Trigonal V2Re7 from first principles

V2Re7 was built from V2Mo7 (P-3m1; itself a constructed crystal) by replacing Mo by Re.

Our DFT code relaxed the cell in PBEsol, with our DFT code's soft PAW datasets, plane waves to 420 eV, Gaussian smearing of 0.1 eV. A copy was also relaxed with the hybrid HSE06 (our DFT code), the machine-learned potential PET-OMat-S and r2SCAN (our DFT code).

Computing times, on virtual CPUs of a shared AMD EPYC server
Method | k-points | One run
PBEsol (our DFT code) | 8×8×4 | 25 s on 1 CPU
r2SCAN (our DFT code) | 8×8×4 | 24 s on 1 CPU
r2SCAN-L (VASP) | 8×8×4 | not given
HSE06 (our DFT code) | 8×8×4 | 62 s on 6 CPUs
HISS (our DFT code) | 8×8×4 | 42 s on 6 CPUs
PET-OMat-S | n/a | under 1 s on 1 CPU
One run is the wall time to compute the 9-atom cell from scratch, at fixed geometry with those k-points, plus any analysis of its bands, orbitals and charges, which differs between methods.

HSE06 tends to make a metal's bands too wide and its moments too large, so a GGA is often nearer to measurement. The density of states is a broadened average over interpolated bands, and can be 20% or more from the value at the Fermi level itself.

The crystal is trigonal (P-3m1). Its primitive cell in POSCAR format:
V2Re7
1.0
4.3172 0 0
-2.1586 3.7388 0
0 0 7.9349
V Re
2 7
Direct
0.3333 0.6667 0.2195
0.6667 0.3333 0.7805
0 0 0
0 0 0.328
0 0 0.672
0.3333 0.6667 0.5422
0.6667 0.3333 0.4578
0.3333 0.6667 0.8859
0.6667 0.3333 0.1141

At 0 K, PBEsol finds no imaginary vibration at the zone centre.

Property | Method and value
Formation energy (eV/atom) | PBEsol gives −0.015, HSE06 gives −0.146, PET-OMat-S gives −0.023, r2SCAN gives −0.089
Volume per atom (Å³) | PBEsol gives 14.23, HSE06 gives 14.28, PET-OMat-S gives 14.74, r2SCAN gives 14.41
Bulk modulus (GPa) | PBEsol gives 350, HSE06 gives 357, PET-OMat-S gives 305, r2SCAN gives 347
Density of states at E_F (states/eV per atom) | PBEsol gives 0.82, HSE06 gives 0.56, r2SCAN gives 0.76
Shear modulus (GPa) | PBEsol gives 142, HSE06 gives 169, PET-OMat-S gives 121, r2SCAN gives 154
Debye temperature from elasticity (K) | PBEsol gives 384, HSE06 gives 418, PET-OMat-S gives 357, r2SCAN gives 400

It has no band gap in PBEsol, and the states at the Fermi level are mainly Re d and V d. It has none in HSE06 or HISS either.